Relaxed structures: amorphous As48Ga8In7Se37

A learned potential made each cell by melting and quenching, and DFT then relaxed it at 0 K.

A cell of the glass, with its volume free (As47Ga8In7Se36), relaxed in r2SCAN+rVV10:
98
Lattice="13.7186 0 0 0 13.7186 0 0 0 13.7186" pbc="T T T"
As 3.927 7.356 0.067
As 7.166 4.941 0.286
Se 13.26 11.328 0.429
As 0.305 2.126 0.517
As 10.538 2.907 0.724
As 10.563 9.251 0.685
Ga 5.064 13.175 0.785
Se 5.356 1.865 0.935
As 13.235 5.543 0.934
Se 4.495 9.484 0.868
As 8.116 8.958 1.013
As 12.066 13.122 1.512
As 10.972 5.74 1.941
Se 7.819 6.692 1.861
Se 3.983 5.9 2.047
As 0.737 3.862 2.304
Se 10.171 11.97 2.427
As 11.431 8.062 2.695
As 1.745 0.454 2.925
Se 5.019 12.333 3.059
As 8.482 1.139 3.215
As 6.019 1.782 3.222
As 2.676 11.942 3.264
As 6.695 4.183 3.53
As 12.627 2.886 3.62
As 13.227 13.45 3.709
As 1.841 8.243 3.786
As 11.22 4.806 4.225
As 3.844 6.872 4.242
As 8.936 3.358 4.284
Se 5.254 8.918 4.305
Se 13.317 11.097 4.333
As 0.073 6.532 4.481
As 2.43 2.237 4.647
Se 10.087 8.414 4.656
Se 7.923 11.62 5.011
In 10.793 11.769 5.014
In 7.559 7.772 5.112
As 8.158 0.289 5.518
As 0.29 2.847 5.713
As 5.949 3.848 5.884
In 2.187 11.943 5.897
Se 10.487 0.527 5.992
As 13.084 8.304 6.069
As 1.703 9.139 6.124
Se 1.132 5.102 6.183
As 2.88 0.861 6.652
As 8.237 3.104 6.681
Se 6.412 6.014 6.771
Ga 5.005 9.272 6.843
Se 4.627 11.606 6.996
As 9.064 5.42 7.107
Se 0.037 13.042 7.072
Ga 8.22 11.021 7.331
Se 3.214 7.763 7.402
Se 11.408 4.179 7.59
Se 10.641 10.825 7.587
Se 5.033 1.294 7.658
Se 7.232 8.863 7.714
In 12.734 6.468 7.949
As 1.006 1.111 8.305
Se 10.454 7.799 8.879
Se 7.669 12.707 8.922
Se 2.755 4.12 9.312
As 11.345 0.752 9.505
Ga 10.073 12.364 9.466
In 4.839 12.722 9.483
Ga 4.683 2.758 9.586
As 9.029 5.934 9.575
As 9.376 2.227 9.653
Se 2.022 13.32 9.945
As 10.794 4.218 9.996
Se 6.522 4.196 10.219
As 5.444 6.349 10.339
Se 13.552 6.277 10.44
Se 0.024 10.67 10.398
As 1.899 7.488 10.648
Se 4.403 10.291 10.679
In 11.92 8.759 10.954
Se 5.151 1.041 11.276
As 3.295 5.45 11.257
Se 10.219 10.998 11.475
As 12.203 0.759 11.789
Ga 2.822 0.8 11.913
As 8.41 2.014 11.924
Ga 12.387 12.017 12.006
In 2.177 10.63 12.127
As 7.744 8.651 12.306
As 6.225 6.817 12.649
Ga 5.874 10.247 12.675
Se 2.028 2.859 12.758
As 9.221 4.209 12.756
Se 11.014 7.359 12.945
Se 1.32 8.252 12.898
As 12.472 3.699 13.119
As 10.16 0.757 13.204
Se 6.88 12.299 13.26
Se 2.735 12.792 13.603

A cell of the glass, with its volume free (As49Ga8In7Se38), relaxed in r2SCAN+rVV10:
102
Lattice="14.103 0 0 0 14.103 0 0 0 14.103" pbc="T T T"
Se 0.536 8.347 0.017
Ga 1.906 10.299 0.322
Se 3.164 5.393 0.81
As 6.144 13.933 0.791
As 5.76 2.222 1.289
Ga 13.081 1.409 1.371
Se 13.672 5.397 1.448
In 8.415 8.503 1.408
As 13.174 11.491 1.461
Se 11.315 3.07 1.554
In 8.468 3.272 1.592
Se 6.358 6.769 1.662
Se 11.809 13.452 1.917
Ga 5.13 8.856 1.996
Se 6.877 10.597 2.139
As 1.523 6.768 2.157
Se 10.813 8.38 2.24
Se 1.392 11.693 2.33
As 3.553 1.773 2.538
Se 8.657 1.032 3.084
Se 0.38 1.679 3.338
Ga 0.084 4.002 3.393
Se 3.95 13.716 3.503
Se 8.578 4.874 3.655
In 10.663 6.36 3.815
Se 3.661 8.514 3.842
As 10.54 2.222 3.92
Se 13.768 8.224 4.085
Se 2.008 5.245 4.246
In 1.479 10.03 4.542
As 7.824 10.322 4.459
As 11.637 10.94 4.456
As 11.987 0.148 4.597
As 3.611 2.5 4.955
Se 12.547 4.758 4.971
Se 7.319 8.105 5.031
As 9.989 12.734 5.052
Se 5.061 4.366 5.27
As 5.089 0.547 5.439
Ga 0.23 6.394 5.532
Se 6.181 11.489 5.726
As 7.073 3.215 5.931
Se 13.539 11.658 5.875
In 5.056 9.145 6.068
As 11.175 9.389 6.349
Se 10.722 7.138 6.367
As 1.586 0.229 6.732
As 9.99 2.191 6.697
Se 2.575 10.17 6.981
As 12.283 1.262 7.07
As 7.823 5.277 7.09
Se 3.846 13.656 7.257
As 13.386 9.658 7.391
As 10.239 12.521 7.523
As 9.318 10.239 7.635
As 1.921 2.466 7.743
As 10.12 4.451 7.706
As 13.633 3.257 7.763
Se 0.615 6.539 7.883
Se 4.772 7.263 7.977
As 6.38 2.258 8.157
Ga 2.433 8.039 8.192
As 8.03 13.16 8.396
As 8.639 1.427 8.588
As 0.885 13.411 8.965
As 12.639 0.181 9.29
As 6.844 4.439 9.253
As 12.553 10.798 9.416
As 11.017 7.504 9.61
As 10.297 9.866 9.858
Se 6.371 10.297 9.944
As 1.8 1.408 10.023
As 9.197 4.022 10.008
As 13.591 2.363 10.12
Ga 4.932 8.414 10.184
Se 2.563 8.918 10.502
As 9.051 6.412 10.677
As 9.042 13.513 10.685
As 13.119 5.456 10.825
As 5.279 13.753 11.061
As 7.296 1.044 11.367
As 13.603 9.632 11.365
Se 1.349 5.131 11.537
Se 5.046 6.44 11.684
As 12.197 7.602 11.752
As 5.95 11.557 11.965
Se 11.735 4.202 12.372
Se 11.917 10.864 12.596
Se 1.527 11.864 12.626
As 8.316 11.999 12.553
In 2.691 7.256 12.828
As 10.097 6.008 12.94
Se 8.213 8.534 12.932
As 4.246 0.191 13.236
Se 4.689 2.595 13.243
Se 8.086 4.475 13.26
Ga 6.769 6.688 13.355
As 13.498 12.59 13.35
As 8.137 0.18 13.529
Se 0.345 1.559 13.534
In 1.17 3.958 13.901
Se 4.101 9.443 14.012

A cell of the glass, with its volume free (As47Ga8In7Se36), relaxed in r2SCAN+rVV10:
98
Lattice="13.8405 0 0 0 13.8405 0 0 0 13.8405" pbc="T T T"
Se 8.919 3.58 0.14
As 2.735 0.857 0.164
Ga 2.878 9.932 0.192
Se 8.511 12.947 0.309
Se 5.084 0.471 0.368
Se 12.742 6.974 0.395
Ga 13.141 11.126 0.469
Se 5.654 5.726 0.681
As 2.52 3.262 0.891
Ga 3.961 7.234 1.398
Ga 13.31 0.828 1.705
Se 0.273 3.085 1.715
As 11.533 5.36 1.765
Se 4.734 9.566 1.788
Se 1.148 10.401 1.835
Se 11.171 10.41 1.789
Se 9.675 6.997 2.173
Se 11.014 1.314 2.534
In 0.193 7.934 2.511
Ga 5.145 1.261 2.613
In 7.276 5.797 2.634
In 9.774 12.684 2.669
As 3.959 3.402 2.958
Se 7.497 1.281 3.136
Se 7.561 11.311 3.322
Se 2.525 6.903 3.376
Se 0.113 13.303 3.684
Se 4.171 13.075 3.819
Se 12.704 5.896 3.852
Se 12.225 9.623 3.867
As 7.554 3.48 4.062
In 3.397 9.339 4.109
Ga 10.921 7.563 4.283
Ga 12.118 0.751 4.626
As 9.83 4.141 4.644
Se 2.468 3.121 4.766
Se 6.762 7.147 4.774
In 2.104 0.582 4.971
Se 10.682 12.708 5.279
As 5.116 5.514 5.628
As 7.416 11.535 5.641
Se 1.852 10.841 5.65
Se 12.66 2.576 6.05
As 5.2 12.772 5.973
As 8.603 13.733 5.99
Se 5.033 9.315 6.133
As 6.655 3.728 6.312
Se 10.166 7.774 6.444
As 8.659 5.607 6.451
Se 0.521 7.089 6.547
As 10.257 2.625 6.565
As 4.692 1.209 6.951
As 3.685 11.035 7.144
Se 2.503 0.355 7.55
Se 12.015 10.746 7.597
As 12.65 5.779 7.743
As 4.838 6.456 7.896
Se 9.893 4.329 8.223
In 13.64 8.903 8.249
As 11.194 0.123 8.288
As 8.944 12.951 8.343
As 3.863 4.281 8.609
As 0.542 4.193 8.658
As 7.365 9.069 8.682
As 7.174 6.571 8.826
As 7.971 1.275 8.978
As 5.565 0.723 9.232
As 13.764 1.949 9.503
As 12.067 12.019 9.647
Se 12.121 7.124 9.699
As 5.691 3.149 9.815
Se 0.529 12.658 9.758
Se 1.854 8.856 9.861
As 9.366 9.142 10.119
As 11.435 1.569 10.3
As 5.585 9.052 10.41
As 3.499 5.279 10.839
As 1.083 4.829 10.942
As 8.611 11.303 10.997
As 10.851 3.791 11.22
As 6.471 6.886 11.239
Ga 1.197 10.839 11.16
As 7.968 1.27 11.463
As 2.836 1.464 11.593
As 8.401 3.726 11.603
In 0.298 7.391 11.656
As 0.639 2.563 11.816
As 4.445 3.304 12.001
As 8.713 7.631 11.992
As 6.454 10.681 12.061
As 10.171 0.347 12.224
Se 13.02 9.87 12.223
Se 3.012 11.644 12.453
Se 2.746 7.684 13.164
As 9.506 10.919 13.286
As 10.976 2.475 13.366
As 7.71 9.205 13.623
Se 13.176 13.372 13.559

A cell of the glass, with its volume free (As49Ga8In7Se38), relaxed in r2SCAN+rVV10:
102
Lattice="13.9331 0 0 0 13.9331 0 0 0 13.9331" pbc="T T T"
Se 13.671 11.072 0.092
As 8.654 2.23 0.199
Se 0.386 7.371 0.315
Se 10.182 7.906 0.272
Ga 5.584 9.468 0.438
As 9.964 12.817 0.487
Se 8.162 4.496 0.714
As 2.911 12.183 0.699
As 11.554 10.884 1.104
Se 3.258 8.957 1.189
Se 12.291 1.606 1.273
Se 5.105 6.108 1.366
In 3.219 3.997 1.659
As 6.842 13.343 1.653
As 3.41 0.446 1.765
As 8.549 7.675 2.019
As 9.009 0.635 2.107
Se 7.212 9.683 2.201
As 6.658 4.797 2.661
Se 5.313 2.837 2.765
As 1.204 13.81 2.758
As 0.076 2.067 2.851
Ga 3.462 7.111 2.933
Se 1.762 5.508 3.158
As 12.118 12.067 3.24
As 5.138 13.746 3.497
As 12.261 8.166 3.597
As 9.802 4.971 3.718
Se 1.154 10.215 3.664
Se 4.817 11.373 3.757
As 9.843 8.552 4.031
Se 12.214 4.736 4.06
Se 9.952 12.059 4.25
As 12.66 1.355 4.811
Se 8.677 3.112 4.78
As 12.948 10.287 4.756
Se 4.057 8.285 4.916
In 9.77 0.657 5
As 6.95 7.127 5.003
Ga 2.798 11.302 5.055
As 1.971 13.831 5.074
As 2.197 2.445 5.523
As 9.33 6.644 5.514
As 12.538 6.61 5.557
As 0.987 7.167 5.703
As 13.663 13.288 5.922
Se 6.146 5.362 6.341
Se 7.073 9.481 6.32
Se 7.498 0.145 6.361
As 13.842 2.801 6.438
Ga 4.08 6.556 6.644
Se 2.024 5.373 6.982
As 10.345 3.903 7.37
Se 2.778 11.212 7.398
As 0.284 8.776 7.485
As 10.62 1.434 7.585
As 3.559 2.665 7.608
Se 10.484 9.313 7.706
As 0.263 0.806 7.883
In 4.95 9.965 7.908
As 4.518 0.41 8.18
As 8.336 0.97 8.433
As 8.249 8.958 8.413
As 8.153 3.508 8.635
In 12.17 7.516 8.669
Se 4.453 7.559 8.875
Se 11.982 4.752 9.047
As 11.646 12.346 9.073
As 8.093 11.331 9.272
As 12.238 0.868 9.362
In 1.855 7.897 9.416
As 1.995 2.332 9.541
Se 13.8 11.418 9.59
As 2.625 13.867 9.732
Se 5.8 11.495 9.847
Se 5.71 1.73 9.865
Se 1.103 5.725 10.648
Se 8.951 6.575 10.569
Se 8.986 2.934 10.835
Ga 10.508 4.787 10.993
As 3.82 2.928 11.227
Se 12.079 8.306 11.306
As 9.1 10.565 11.438
As 11.123 11.966 11.463
Se 2.075 9.604 11.564
As 4.041 0.548 11.716
Se 13.913 0.485 11.721
Ga 13.572 10.211 11.722
In 6.577 5.117 11.836
As 7.706 13.675 11.996
Ga 13.444 6.496 12.221
As 10.212 0.191 12.333
Se 6.32 8.248 12.427
Ga 8.721 8.176 12.35
Se 11.871 4.754 12.982
Se 1.977 0.215 13.229
In 13.566 2.656 13.183
As 2.434 7.661 13.155
Se 2.029 3.772 13.291
As 7.955 11.637 13.387
Se 4.916 11.685 13.459
As 6.493 1.112 13.752

A cell of the glass, with its volume free (As47Ga8In7Se36), relaxed in r2SCAN+rVV10:
98
Lattice="13.7753 0 0 0 13.7753 0 0 0 13.7753" pbc="T T T"
As 4.319 11.435 0.043
As 0.682 3.351 0.527
As 12.109 6.223 0.692
As 6.066 2.483 0.781
Se 10.91 0.309 0.866
Se 4.007 3.88 0.923
As 7.549 8.683 0.921
Se 0.462 7.403 0.965
As 8.666 1.001 1.31
As 3.939 9.313 1.308
Se 9.077 10.505 1.285
As 6.12 12.469 1.498
As 4.93 0.78 2.171
As 8.522 6.716 2.33
In 13.074 9.467 2.377
As 2.21 2.818 2.45
As 10.856 7.473 2.489
Se 10.385 3.823 2.575
Se 5.936 9.581 2.687
Se 2.481 12.485 2.717
Ga 11.452 1.627 2.781
As 2.125 10.135 2.855
As 12.155 5.398 3.013
Se 11.831 11.675 3.276
As 8.256 13.368 3.343
Se 7.06 3.362 3.642
As 2.036 5.065 3.742
Se 13.567 1.815 3.871
In 0.269 13.029 3.933
Se 4.255 5.814 3.966
As 6.371 1.036 4.201
As 7.269 7.694 4.312
Se 10.089 0.667 4.665
Se 3.008 9.366 4.926
Se 8.74 9.474 4.867
In 9.209 3.089 5.151
Se 12.897 8.565 5.156
Ga 12.034 10.812 5.537
Se 3.693 2.385 5.695
As 5.307 12.323 5.656
In 5.6 4.301 5.817
As 1.78 3.765 5.862
Ga 1.036 9.609 6.295
Se 0.266 11.977 6.338
Se 10.829 4.833 6.395
Se 7.149 6.509 6.623
As 3.328 13.29 6.874
Se 10.373 11.749 6.998
As 5.082 10.255 7.123
Ga 8.537 10.077 7.188
Se 7.6 2.925 7.365
As 2.452 5.714 7.374
As 6.878 13.231 7.398
Ga 8.7 5.019 7.678
As 0.134 1.145 8.001
In 12.147 3.18 8.05
Se 4.134 4.413 8.449
As 4.91 0.638 8.468
As 3.256 11.32 8.462
Se 9.836 8.466 8.587
As 6.853 11.063 8.625
As 0.363 5.25 8.686
As 12.991 7.437 8.685
As 1.171 8.954 8.705
Se 10.355 1.395 8.938
Se 4.606 8.086 9.348
In 11.088 10.725 9.378
As 12.234 0.127 9.562
As 5.673 6.003 9.569
Se 13.64 10.699 9.731
As 1.663 1.839 9.85
Se 9.548 5.517 9.91
As 4.438 12.687 10.196
As 8.436 7.638 10.478
Se 7.048 2.128 10.77
As 2.158 13.402 10.913
As 12.287 3.772 10.951
As 0.568 5.216 11.16
As 12.721 7.115 11.168
Se 9.672 11.811 11.224
As 13.42 1.63 11.255
Ga 4.059 8.673 11.646
As 5.055 5.043 11.795
In 8.563 3.922 11.852
Se 2.174 10.051 12.188
Se 5.846 10.166 12.417
As 5.795 1.076 12.523
Se 9.718 7.929 12.49
Ga 0.185 8.758 12.534
Se 3.536 6.608 12.706
As 2.661 3.142 12.774
Se 10.948 3.533 12.901
Ga 10.242 10.288 12.942
Se 7.053 5.737 12.962
As 2.584 0.655 13.151
As 7.505 13.282 13.421
As 0.165 0.988 13.631
Se 12.615 10.519 13.586

A cell of the glass, with its volume free (As49Ga8In7Se38), relaxed in r2SCAN+rVV10:
102
Lattice="14.0792 0 0 0 14.0792 0 0 0 14.0792" pbc="T T T"
As 8.318 0.192 0.022
Se 1.873 0.514 0.345
Ga 11.438 10.866 0.531
Se 12.181 8.621 0.61
In 3.175 12.2 0.714
As 6.188 4.074 0.755
As 2.917 8.077 0.847
As 5.298 8.729 1.271
Se 0.083 3.369 1.414
As 7.16 1.86 1.499
As 0.092 5.749 1.519
As 9.475 6.586 1.643
Ga 0.216 13.537 1.833
In 3.331 1.916 2.024
Se 4.174 4.356 2.034
As 8.51 12.654 2.081
Se 5.494 0.509 2.471
Se 10.745 11.947 2.55
In 7.315 5.496 2.819
Se 4.818 10.407 2.921
Se 1.863 8.336 3.004
As 9.728 8.608 3.028
As 12.227 8.616 3.015
Se 10.679 3.184 3.126
As 12.312 6.161 3.136
Se 1.654 11.971 3.097
Se 12.811 0.468 3.369
Ga 8.644 1.986 3.424
As 1.729 5.942 3.369
Ga 0.006 2.488 3.662
Se 6.958 10.55 3.877
Se 8.496 13.836 4.194
As 5.378 6.871 4.262
Se 2.294 1.82 4.438
Se 7.737 3.751 4.932
Ga 2.303 13.502 4.895
As 13.95 6.174 5.022
In 12.991 11.855 4.988
As 10.208 4.175 5.247
As 9.292 7.566 5.213
As 6.976 8.537 5.25
Se 4.564 12.824 5.379
Se 13.542 3.872 5.571
As 9.354 11.132 6.058
As 10.864 9.191 6.227
Se 5.109 5.64 6.306
As 3.283 8.666 6.272
As 5.053 0.832 6.467
As 10.296 2.114 6.724
As 2.734 6.263 6.652
Se 0.802 13.33 6.803
Se 1.069 9.372 6.903
Se 10.766 12.785 7.006
Se 7.286 0.273 7.302
As 7.386 11.227 7.63
As 6.84 8.79 7.711
As 8.056 2.52 7.809
As 2.73 2.635 8.028
Ga 1.831 11.489 7.959
Se 12.398 6.728 8.306
Se 11.809 2.954 8.382
As 3.607 0.376 8.469
As 4.467 8.984 8.474
As 10.713 8.422 8.569
As 4.216 11.418 8.626
As 8.669 5.604 9.011
As 2.691 6.271 9.135
As 4.845 3.503 9.175
As 0.661 4.863 9.549
Ga 11.044 5.075 9.465
In 0.848 8.31 9.516
In 10.634 12.045 9.537
Se 12.153 9.917 9.722
As 5.469 1.127 9.94
Se 8.125 11.434 9.889
As 1.398 2.614 10.11
Se 8.461 2.082 10.261
As 8.378 7.724 10.295
Se 0.98 11.07 10.253
Se 12.27 13.842 10.705
As 7.471 4.382 10.785
In 11.031 2.056 10.885
As 3.242 11.674 10.953
Se 6.142 7.027 11.132
As 3.454 3.377 11.225
Se 11.741 4.402 11.694
Se 0.073 7.613 11.938
As 0.506 5.316 11.99
As 3.572 9.484 12.03
Se 4.525 1.526 12.205
As 9.842 7.13 12.234
Se 3.073 5.176 12.615
As 8.694 5.033 12.867
Se 9.9 11.559 12.889
Ga 11.455 13.376 12.964
As 5.758 10.009 13.137
As 6.717 6.461 13.416
Se 10.46 1.344 13.81
As 1.953 10.027 13.773
Se 5.593 12.266 13.787
As 8.454 8.138 14.038
Se 13.387 12.302 13.989
